Relaxed structures: Fm-3m ScSe(100) on C2/c Ba2ZnO3(001)

9 cells of ScSe(100) on 4 of Ba2ZnO3(001), with [01-1] along [010]; the film is strained by +0.3% and −2.1% in the plane and +0.5% along its normal. The learned potential PET-MAD placed the film on the substrate, for up to three pairs of terminations. DFT then relaxed up to 6 Å on each side of the interface, with the rest of the substrate held and the rest of the film rigid, and the same atoms of each slab alone.

The interface (48 Ba, 72 O, 45 Sc, 45 Se and 24 Zn atoms), relaxed in r2SCAN+rVV10:
234
Lattice="0 11.3282 0 -11.6056 0 0 0 0 44.8" pbc="T T F"
O -10.901 4.355 6.846
O -5.098 4.355 6.846
O -7.999 10.02 6.846
O -2.196 10.02 6.846
Ba -8.427 4.28 7.161
Ba -2.624 4.28 7.161
Ba -11.329 9.944 7.161
Ba -5.526 9.944 7.161
O -8.69 1.947 8.01
O -2.887 1.947 8.01
O -11.592 7.611 8.01
O -5.789 7.611 8.01
Zn -8.353 0.021 8.179
Zn -2.55 0.021 8.179
Ba -11.277 2.322 8.221
Ba -5.474 2.322 8.221
Zn -11.254 5.685 8.179
Zn -5.451 5.685 8.179
Ba -8.376 7.986 8.221
Ba -2.573 7.986 8.221
O -6.741 4.572 9.339
O -0.938 4.572 9.339
O -9.6 5.615 9.305
O -3.797 5.615 9.305
O -9.642 10.236 9.339
O -3.84 10.236 9.339
O -6.698 11.279 9.305
O -0.895 11.279 9.305
Zn -8.001 5.649 10.424
Zn -2.198 5.649 10.424
Zn -10.902 11.313 10.424
Zn -5.099 11.313 10.424
Ba -8.02 2.306 10.609
Ba -2.217 2.306 10.609
Ba -10.921 7.97 10.609
Ba -5.118 7.97 10.609
O -10.65 1.919 10.821
O -4.847 1.919 10.821
O -7.749 7.583 10.821
O -1.946 7.583 10.821
Ba -10.914 4.479 11.531
Ba -5.111 4.479 11.531
Ba -8.013 10.143 11.531
Ba -2.21 10.143 11.531
O -8.167 4.546 12.066
O -2.364 4.546 12.066
O -11.068 10.21 12.066
O -5.266 10.21 12.066
O -7.858 1.118 12.927
O -2.055 1.118 12.927
O -10.759 6.782 12.927
O -4.957 6.782 12.927
Ba -10.905 1.177 13.44
Ba -5.103 1.177 13.44
Ba -8.004 6.841 13.44
Ba -2.201 6.841 13.44
O -11.204 3.725 14.162
O -5.401 3.725 14.162
O -8.303 9.389 14.162
O -2.5 9.389 14.162
Ba -8.001 3.339 14.41
Ba -2.198 3.339 14.41
Ba -10.902 9.003 14.41
Ba -5.099 9.003 14.41
Zn -10.913 5.641 14.543
Zn -5.11 5.641 14.543
Zn -8.012 11.305 14.543
Zn -2.209 11.305 14.543
O -9.273 1.077 15.63
O -3.471 1.077 15.63
O -9.273 5.631 15.63
O -3.471 5.631 15.63
O -6.372 6.741 15.63
O -0.569 6.741 15.63
O -6.372 11.295 15.63
O -0.569 11.295 15.63
Zn -7.634 5.641 16.717
Zn -1.831 5.641 16.717
Zn -10.535 11.305 16.717
Zn -4.733 11.305 16.717
Ba -10.546 3.339 16.85
Ba -4.743 3.339 16.85
Ba -7.645 9.003 16.85
Ba -1.842 9.003 16.85
O -7.343 3.725 17.097
O -1.54 3.725 17.097
O -10.244 9.389 17.097
O -4.442 9.389 17.097
Ba -7.642 1.177 17.82
Ba -1.839 1.177 17.82
Ba -10.543 6.841 17.82
Ba -4.74 6.841 17.82
O -10.689 1.118 18.332
O -4.886 1.118 18.332
O -7.787 6.782 18.332
O -1.985 6.782 18.332
O -10.38 4.546 19.194
O -4.577 4.546 19.194
O -7.478 10.21 19.194
O -1.676 10.21 19.194
Ba -7.622 4.489 19.699
Ba -1.798 4.511 19.733
Ba -4.822 10.11 19.716
Ba -10.606 10.131 19.753
O -2.089 1.992 20.408
O -10.793 7.588 20.413
O -7.842 1.9 20.456
O -4.873 7.533 20.463
Ba -1.956 8.01 20.549
Ba -10.516 2.288 20.633
Ba -4.704 2.3 20.631
Ba -7.76 7.998 20.632
Zn -1.899 0.062 20.784
Zn -10.565 5.677 20.823
Zn -4.673 5.627 20.869
Zn -7.705 11.3 20.873
O -3.275 10.383 21.779
O -0.309 0.183 21.943
O -6.053 4.58 21.908
O -8.886 5.662 21.85
O -0.235 4.595 21.963
O -9.002 10.234 21.966
O -3.1 5.424 22.138
O -6.175 0.028 22.168
Zn -7.228 5.894 22.884
O -1.323 7.825 22.923
Ba -1.5 2.403 23.048
O -6.904 7.782 23.042
Zn -10.281 0.021 23.11
Zn -4.418 0.071 23.11
O -9.731 1.857 23.112
Ba -7.267 2.25 23.05
Zn -1.364 5.899 23.144
O -3.987 1.956 23.195
Ba -10.377 7.876 23.236
Ba -4.344 7.881 23.193
Ba -1.645 10.087 23.832
Ba -9.928 4.267 23.891
Ba -4.549 4.285 24.017
Ba -7.342 9.946 24.06
O -7.427 5.081 24.612
O -10.77 10.092 24.567
O -4.238 10.076 24.586
O -11.587 5.975 24.663
Sc -7.486 5.822 26.395
Se -1.733 0.417 26.608
Se -5.789 0.575 26.642
Se -1.88 4.138 26.576
Sc -11.574 6.115 26.584
Sc -11.078 9.989 26.554
Sc -3.976 9.999 26.578
Se -9.361 0.606 26.715
Se -9.36 7.913 26.657
Se -5.722 7.944 26.727
Se -1.772 8.156 26.698
Se -9.577 4.23 26.984
Se -5.513 4.179 27.004
Sc -3.64 6.179 27.097
Sc -3.669 2.209 27.206
Sc -11.5 2.326 27.185
Sc -7.556 2.441 27.275
Sc -7.563 9.927 27.322
Sc -9.482 0.432 29.533
Sc -5.668 0.439 29.498
Sc -1.774 0.481 29.465
Sc -1.783 4.206 29.479
Sc -5.649 8.029 29.531
Sc -1.784 8.024 29.523
Sc -9.469 8.054 29.534
Se -11.441 9.9 29.536
Se -11.456 6.146 29.551
Se -7.572 6.107 29.583
Se -3.704 9.906 29.559
Se -11.448 2.318 29.738
Sc -9.558 4.205 29.667
Sc -5.567 4.24 29.666
Se -3.685 6.148 29.688
Se -3.71 2.314 29.761
Se -7.564 2.365 29.788
Se -7.561 9.899 29.809
Se -9.509 0.462 32.366
Se -5.64 0.462 32.366
Se -1.772 0.462 32.366
Sc -11.443 2.35 32.366
Sc -7.574 2.35 32.366
Sc -3.706 2.35 32.366
Se -9.509 4.238 32.366
Se -5.64 4.238 32.366
Se -1.772 4.238 32.366
Sc -11.443 6.126 32.366
Sc -7.574 6.126 32.366
Sc -3.706 6.126 32.366
Se -9.509 8.014 32.366
Se -5.64 8.014 32.366
Se -1.772 8.014 32.366
Sc -11.443 9.902 32.366
Sc -7.574 9.902 32.366
Sc -3.706 9.902 32.366
Se -11.445 2.341 35.018
Se -7.577 2.341 35.018
Se -3.708 2.341 35.018
Se -11.445 6.117 35.018
Se -7.577 6.117 35.018
Se -3.708 6.117 35.018
Se -11.445 9.893 35.018
Se -7.577 9.893 35.018
Se -3.708 9.893 35.018
Sc -9.509 0.452 35.17
Sc -5.641 0.452 35.17
Sc -1.772 0.452 35.17
Sc -9.509 4.229 35.17
Sc -5.641 4.229 35.17
Sc -1.772 4.229 35.17
Sc -9.509 8.005 35.17
Sc -5.641 8.005 35.17
Sc -1.772 8.005 35.17
Sc -11.445 2.341 37.59
Sc -7.576 2.341 37.59
Sc -3.708 2.341 37.59
Sc -11.445 6.117 37.59
Sc -7.576 6.117 37.59
Sc -3.708 6.117 37.59
Sc -11.445 9.893 37.59
Sc -7.576 9.893 37.59
Sc -3.708 9.893 37.59
Se -9.511 0.453 37.963
Se -5.642 0.453 37.963
Se -1.774 0.453 37.963
Se -9.511 4.229 37.963
Se -5.642 4.229 37.963
Se -1.774 4.229 37.963
Se -9.511 8.005 37.963
Se -5.642 8.005 37.963
Se -1.774 8.005 37.963

The strained slab of Fm-3m ScSe(100) alone (45 Sc and 45 Se atoms), relaxed in r2SCAN+rVV10:
90
Lattice="0 11.3282 0 -11.6056 0 0 0 0 25.6" pbc="T T F"
Se -9.511 0.464 7.092
Se -5.642 0.464 7.092
Se -1.774 0.463 7.092
Se -9.511 4.239 7.092
Se -5.643 4.239 7.093
Se -1.774 4.24 7.092
Se -9.511 8.016 7.092
Se -5.642 8.016 7.092
Se -1.774 8.016 7.092
Sc -11.445 2.352 7.579
Sc -7.577 2.351 7.579
Sc -3.708 2.352 7.579
Sc -11.445 6.127 7.579
Sc -7.577 6.128 7.579
Sc -3.708 6.127 7.579
Sc -11.445 9.904 7.579
Sc -7.577 9.904 7.579
Sc -3.708 9.904 7.579
Sc -9.51 0.465 9.898
Sc -5.642 0.464 9.898
Sc -1.774 0.465 9.898
Sc -9.511 4.241 9.898
Sc -5.642 4.241 9.898
Sc -1.773 4.241 9.898
Sc -9.51 8.017 9.898
Sc -5.642 8.017 9.898
Sc -1.773 8.017 9.898
Se -11.445 2.353 10.165
Se -7.576 2.353 10.165
Se -3.708 2.353 10.165
Se -11.445 6.129 10.165
Se -7.576 6.129 10.165
Se -3.708 6.129 10.165
Se -11.445 9.905 10.165
Se -7.576 9.905 10.165
Se -3.708 9.905 10.165
Se -9.51 0.469 12.808
Se -5.641 0.469 12.808
Se -1.773 0.469 12.808
Sc -11.444 2.358 12.808
Sc -7.576 2.358 12.808
Sc -3.707 2.358 12.808
Se -9.51 4.246 12.808
Se -5.641 4.246 12.808
Se -1.773 4.246 12.808
Sc -11.444 6.134 12.808
Sc -7.576 6.134 12.808
Sc -3.707 6.134 12.808
Se -9.51 8.022 12.808
Se -5.641 8.022 12.808
Se -1.773 8.022 12.808
Sc -11.444 9.91 12.808
Sc -7.576 9.91 12.808
Sc -3.707 9.91 12.808
Se -11.447 2.349 15.46
Se -7.578 2.349 15.46
Se -3.71 2.349 15.46
Se -11.447 6.125 15.46
Se -7.578 6.125 15.46
Se -3.71 6.125 15.46
Se -11.447 9.901 15.46
Se -7.578 9.901 15.46
Se -3.71 9.901 15.46
Sc -9.51 0.46 15.612
Sc -5.642 0.46 15.612
Sc -1.773 0.46 15.612
Sc -9.51 4.236 15.612
Sc -5.642 4.236 15.612
Sc -1.773 4.236 15.612
Sc -9.51 8.012 15.612
Sc -5.642 8.012 15.612
Sc -1.773 8.012 15.612
Sc -11.446 2.349 18.032
Sc -7.578 2.349 18.032
Sc -3.709 2.349 18.032
Sc -11.446 6.125 18.032
Sc -7.578 6.125 18.032
Sc -3.709 6.125 18.032
Sc -11.446 9.901 18.032
Sc -7.578 9.901 18.032
Sc -3.709 9.901 18.032
Se -9.512 0.46 18.405
Se -5.644 0.46 18.405
Se -1.775 0.46 18.405
Se -9.512 4.237 18.405
Se -5.644 4.237 18.405
Se -1.775 4.237 18.405
Se -9.512 8.013 18.405
Se -5.644 8.013 18.405
Se -1.775 8.013 18.405
